Relaxed crystal structures

Tl2Cu2SiSe4 (Ibam), relaxed in r2SCAN+rVV10:
{"group": "Ibam", "cell": {"a": 5.425, "b": 11.33, "c": 13.561}, "sites": [["Tl", "8j", 0.246, 0.3745, 0], ["Cu", "8g", 0, 0.2689, 0.25], ["Si", "4a", 0, 0, 0.25], ["Se", "16k", 0.2262, 0.1165, 0.1463]]}

Tl2Cu2SiO4 (C2/c), relaxed in r2SCAN+rVV10:
{"group": "C2/c", "cell": {"a": 10.44, "b": 5.816, "c": 10.341, "beta": 77.52}, "sites": [["Tl", "8f", 0.3334, 0.8259, 0.1383], ["Cu", "8f", 0.0973, 0.1604, -0.0024], ["Si", "4e", 0, -0.1126, 0.25], ["O", "8f", 0.1116, 0.0526, 0.1584], ["O", "8f", 0.9228, 0.7271, 0.1618]]}

Tl2Cu2SiS4 (C2/c), relaxed in r2SCAN+rVV10:
{"group": "C2/c", "cell": {"a": 12.57, "b": 6.374, "c": 11.88, "beta": 62.41}, "sites": [["Tl", "8f", 0.325, 0.7263, 0.1363], ["Cu", "8f", 0.0949, 0.1799, -0.0129], ["Si", "4e", 0, 0.8706, 0.25], ["S", "8f", 0.1475, 1.06, 0.1231], ["S", "8f", 0.9419, 0.6596, 0.15]]}

Tl2Cu2SiS4 (Ccce), relaxed in r2SCAN+rVV10:
{"group": "Ccce", "origin": 1, "cell": {"a": 5.309, "b": 13.081, "c": 10.747}, "sites": [["Tl", "8h", 0.25, 0.25, 0.3753], ["Cu", "8g", 0, 0, 0.2762], ["Si", "4a", 0, 0, 0], ["S", "16i", 0.2207, 0.0985, 0.1153]]}
